Relaxed surfaces of Cs4OCNCl3 (I4mm)

Miller indices refer to the conventional cell with roughly a = 8.2 Å, c = 8.8 Å. A slab's termination, or an adsorbate's site, needn't be the most stable one. Unless it was free, the lattice is the bulk crystal's, which may come from another functional.

A (101) slab (3 C, 9 Cl, 12 Cs, 3 N and 3 O atoms), relaxed in r2SCAN with the first 10 atoms held:
30
Lattice="7.3846 0 0 2.7853 6.8392 0 0 0 32.5138" pbc="T T F"
O 9.98 6.712 14.29
Cl 4.112 2.765 15.148
C 9.234 6.21 15.107
Cs 7.788 2.779 15.18
Cs 5.511 6.165 15.18
N 8.506 5.72 15.904
Cl 1.326 0.892 18.198
Cs 5.003 0.857 18.2
Cs 2.681 4.31 18.2
Cl 6.387 4.295 18.224
O 5.535 3.722 8.039
C 4.73 3.181 8.766
Cs 8.222 2.977 9.302
Cs 5.858 6.491 9.302
Cl 9.495 6.385 9.351
N 3.954 2.659 9.504
Cl 1.843 1.239 12.137
Cs 5.435 1.249 12.094
Cs 3.206 4.562 12.094
Cl 6.848 4.605 12.154
O 4.36 2.932 20.403
Cl 8.725 5.868 21.232
Cs 7.347 2.416 21.267
C 3.664 2.464 21.281
Cs 5.008 5.893 21.267
N 2.982 2.005 22.137
Cl 5.948 4 23.987
Cs 4.614 0.559 24.306
Cs 2.258 4.062 24.306
Cl 0.688 0.462 24.355

A (110) slab (3 C, 9 Cl, 12 Cs, 3 N and 3 O atoms), relaxed in r2SCAN with the first 14 atoms held:
30
Lattice="7.3846 0 0 -1.814 7.1583 0 0 0 33.9204" pbc="T T F"
Cs 1.375 1.767 14.018
Cl 5.083 1.787 14.046
Cl 0.484 5.366 14.046
Cs 4.16 5.346 14.075
C 0.036 0.046 16.96
O 0.782 1.004 16.96
Cl 2.759 3.546 16.96
Cs 6.438 3.574 16.96
N 4.878 6.269 16.96
Cs 1.883 7.118 16.96
Cs 4.16 5.346 19.846
Cs 1.375 1.767 19.903
Cl 5.083 1.787 19.874
Cl 0.484 5.366 19.874
Cs 4.809 5.725 8.116
Cl 0.909 5.44 8.424
O 4.199 3.278 9.768
C 3.402 3.401 10.68
Cs -0.414 3.616 11.092
Cl 5.404 7.084 11.124
Cs 3.589 0.044 11.174
N 2.643 3.495 11.59
N 2.643 3.495 22.33
Cs 3.589 0.044 22.747
Cs -0.414 3.616 22.829
Cl 5.404 7.084 22.796
C 3.402 3.401 23.24
O 4.199 3.278 24.153
Cl 0.909 5.44 25.496
Cs 4.809 5.725 25.805

A (101) slab (3 C, 9 Cl, 12 Cs, 3 N and 3 O atoms), relaxed in r2SCAN with the first 10 atoms held:
30
Lattice="7.3846 0 0 2.7853 6.8392 0 0 0 32.3856" pbc="T T F"
Cl 1.788 1.202 14.316
Cs 5.466 1.217 14.292
Cs 3.189 4.604 14.292
Cl 6.897 4.638 14.29
O 9.98 6.712 16.482
Cl 4.112 2.765 17.34
C 9.234 6.21 17.299
Cs 7.788 2.779 17.372
Cs 5.511 6.165 17.372
N 8.506 5.72 18.096
Cl 7.445 5.007 8.12
Cs 5.899 1.396 8.183
Cs 3.518 4.937 8.183
Cl 2.308 1.552 8.512
O 5.304 3.567 10.22
C 4.618 3.106 11.114
Cl 9.655 6.493 11.184
Cs 8.258 3.058 11.309
Cs 5.947 6.495 11.309
N 3.956 2.66 11.99
Cl 1.37 0.921 20.305
Cs 4.997 0.914 20.404
Cl 6.314 4.246 20.39
Cs 2.732 4.283 20.404
O 4.335 2.916 22.924
Cl 8.885 5.975 23.132
Cs 7.37 2.527 23.271
Cs 5.12 5.873 23.271
C 3.514 2.363 23.645
N 2.711 1.823 24.326

A (112) slab (3 C, 9 Cl, 12 Cs, 3 N and 3 O atoms), relaxed in r2SCAN with the first 10 atoms held:
30
Lattice="7.3846 0 0 0 11.6557 0 0 0 26.3548" pbc="T T F"
O 7.195 5.828 11.769
C 6.449 5.828 12.728
Cs 2.681 0 12.779
Cl 6.387 0 12.807
Cs 2.726 5.828 12.813
N 5.721 5.828 13.663
Cl 1.326 2.914 14.566
Cs 5.003 2.942 14.586
Cl 1.326 8.742 14.566
Cs 5.003 8.713 14.586
O 2.783 0 7.998
C 1.946 0 8.865
Cl 1.58 5.828 9.178
Cs 4.943 5.828 9.221
Cs 5.355 0 9.588
N 1.131 0 9.742
Cs 0.633 2.925 10.952
Cs 0.633 8.731 10.952
Cl 4.256 2.992 11.093
Cl 4.256 8.663 11.093
O 4.133 0 15.519
Cs 7.204 0 16.277
Cl 3.373 5.828 16.411
C 3.421 0 16.508
Cs 7.121 5.828 16.467
N 2.719 0 17.466
Cl 6.184 2.869 17.864
Cl 6.184 8.786 17.864
Cs 2.572 3.012 18.08
Cs 2.572 8.644 18.08

A (213) slab (5 C, 15 Cl, 20 Cs, 5 N and 5 O atoms), relaxed in r2SCAN with the first 20 atoms held:
50
Lattice="7.3846 0 0 -2.7853 17.8462 0 0 0 29.0685" pbc="T T F"
N 5.721 8.041 12.383
Cs 2.681 2.154 12.685
Cl 6.387 2.16 12.713
Cl 1.326 11.077 12.683
Cs 5.003 11.053 12.708
O 4.41 14.089 12.865
C 3.664 14.281 13.804
Cl 1.326 5.368 13.852
Cs 5.003 5.399 13.866
Cs -0.059 14.298 13.888
N 2.936 14.469 14.721
Cs -0.104 8.582 15.023
Cl -1.459 17.504 15.02
Cs 2.218 17.481 15.046
Cl 3.602 8.587 15.051
O 4.41 2.67 15.203
C 3.664 2.862 16.142
Cs -0.059 2.879 16.226
Cl -1.459 11.795 16.189
Cs 2.218 11.827 16.203
O 2.607 1.164 7.958
C 1.751 1.343 8.787
Cs 5.156 1.503 9.521
N 0.918 1.52 9.627
Cl -1.331 13.541 10.27
Cs 2.025 13.533 10.332
Cs 0.279 4.491 10.52
Cl 3.891 4.639 10.612
O -0.16 7.519 10.582
Cs -2.224 16.762 11.441
C -0.924 7.789 11.481
Cl 1.407 16.713 11.623
Cs 2.645 7.845 11.81
N 2.946 3.048 17.067
Cl 6.077 6.038 17.266
Cs 2.315 6.085 17.326
Cl 0.491 15.093 17.467
Cs 4.208 15.085 17.519
O 1.425 9.135 17.752
Cl 5.837 0.496 18.256
Cs 2.158 0.398 18.488
Cs 4.511 9.262 18.451
C 0.713 9.31 18.725
Cl 3.399 12.403 19.408
Cs -0.233 12.576 19.579
Cs 4.733 3.585 19.652
N 0.01 9.478 19.667
Cl 0.853 3.514 19.789
Cl 3.637 6.691 20.53
Cs 0.097 6.604 20.874

A (111) slab (5 C, 15 Cl, 20 Cs, 5 N and 5 O atoms), relaxed in r2SCAN with the first 16 atoms held:
50
Lattice="11.6557 0 0 5.8279 10.7813 0 0 0 28.6376" pbc="T T F"
N 5.828 5.429 12.461
Cs 5.828 1.007 13.117
Cs 11.656 1.037 13.069
Cs 8.713 6.413 13.093
Cs 14.598 6.413 13.093
O 11.656 7.226 13.615
Cl 2.914 2.908 14.305
Cl 8.742 2.908 14.305
C 11.656 8.247 14.272
Cl 5.828 8.332 14.326
N 11.656 9.245 14.913
Cs 5.828 4.853 15.521
Cs 8.77 10.228 15.545
Cs 14.541 10.228 15.545
Cs 11.656 4.822 15.568
O 11.656 0.26 16.067
Cs 8.877 9.759 8.425
O 5.898 10.228 8.537
Cs 11.651 4.709 8.616
C 11.747 0.602 8.905
N 11.793 1.734 9.274
Cl 5.73 0.604 9.393
Cl 9.007 6.608 9.468
Cl 14.495 6.134 9.643
Cs 8.694 2.291 10.449
Cs 2.985 2.761 10.729
Cs 5.663 8.028 10.72
Cs 11.949 8.279 10.675
O 5.998 3.415 11.166
C 5.917 4.436 11.815
Cl 11.586 4.353 11.901
Cl 8.695 10.032 11.854
Cl 14.596 9.985 12.036
Cl 14.395 6.674 16.61
C 11.705 1.271 16.744
Cl 5.795 1.459 16.67
Cl 8.873 6.701 16.794
N 11.758 2.261 17.398
Cs 5.658 8.355 17.814
Cs 3.101 3.14 18.013
Cs 8.587 3.139 17.995
Cs 11.849 9.118 18.099
O 5.754 4.495 18.64
Cl 14.872 10.571 18.944
Cl 8.495 10.372 19.065
C 5.982 5.401 19.427
Cl 10.957 4.548 20.164
N 6.21 6.298 20.168
Cs 11.633 1.338 20.4
Cs 9.004 7.168 20.359

A (211) slab (3 C, 9 Cl, 12 Cs, 3 N and 3 O atoms), relaxed in r2SCAN with the first 10 atoms held:
30
Lattice="7.3846 0 0 0.9713 12.2171 0 0 0 25.4316" pbc="T T F"
O 5.381 0.517 11.605
Cs 1.375 5.71 12.07
Cl 5.083 5.741 12.085
Cs 1.883 11.816 12.103
C 5.606 11.892 12.062
N 4.878 11.069 12.508
Cl 2.298 2.595 13.792
Cs 5.974 2.591 13.827
Cl 2.759 8.676 13.807
Cs 6.438 8.701 13.794
O 4.054 6.808 7.855
C 3.224 6.185 8.482
Cs 7.321 12.012 8.72
Cs 6.768 5.875 8.8
Cl 3.627 11.929 9.01
N 2.423 5.585 9.127
Cl 7.237 2.822 10.224
Cs 3.414 2.791 10.347
Cl 7.602 8.951 10.389
Cs 3.908 8.791 10.468
O 0.855 6.436 15.319
Cl 7.971 11.803 15.424
Cs 4.358 11.762 15.581
Cs 3.866 5.501 15.658
C 7.525 5.512 15.661
N 6.829 4.608 15.984
Cl 5.14 8.615 17.006
Cs 1.499 8.896 16.96
Cl 3.992 2.378 17.37
Cs 0.323 2.214 17.527

A (312) slab (5 C, 15 Cl, 20 Cs, 5 N and 5 O atoms), relaxed in r2SCAN with the first 20 atoms held:
50
Lattice="7.3846 0 0 3.7566 18.4614 0 0 0 27.1183" pbc="T T F"
Cs 3.652 3.676 11.591
Cl 7.359 3.654 11.608
C 5.606 12.946 11.558
Cs 9.268 12.879 11.613
N 4.878 12.22 12.149
Cl 5.083 6.905 12.719
Cs 8.76 6.872 12.709
Cl 10.654 16.136 12.719
Cs 6.946 16.138 12.754
O 5.381 1.683 13.213
C 4.635 0.939 13.818
Cs 0.912 0.873 13.872
Cl 2.759 10.109 13.868
Cs 6.438 10.131 13.85
N 3.907 0.214 14.409
Cl 2.298 4.13 14.979
Cs 5.974 4.132 15.013
Cs 4.16 13.327 14.969
Cl 7.868 13.36 14.979
O 8.166 8.138 15.473
Cs 7.44 12.438 8.23
Cl 5.063 3.121 8.445
Cs 1.373 2.982 8.503
O 3.702 7.294 8.548
Cl 3.731 12.45 8.55
C 2.907 6.546 9.071
Cl 8.428 15.636 9.279
Cs 4.563 15.652 9.37
Cs 6.41 6.24 9.516
N 2.136 5.812 9.608
Cs 5.66 0.334 10.349
Cl 7.623 9.732 10.443
Cl 2.092 0.345 10.583
Cs 3.937 9.65 10.565
O 6.354 13.681 10.939
C 7.491 7.355 16.12
Cs 9.478 16.658 16.147
Cl 5.634 16.532 16.242
Cs 3.803 7.297 16.287
N 6.833 6.59 16.745
Cl 6.744 1.511 17.053
Cl 5.19 10.703 17.076
Cs 8.892 10.761 17.051
Cs 3.046 1.534 17.213
O 3.138 14.315 17.839
Cs 6.084 13.847 18.339
C 9.697 13.706 18.504
Cl 3.847 4.579 18.56
Cs 7.349 4.441 18.809
N 8.892 13.101 19.13
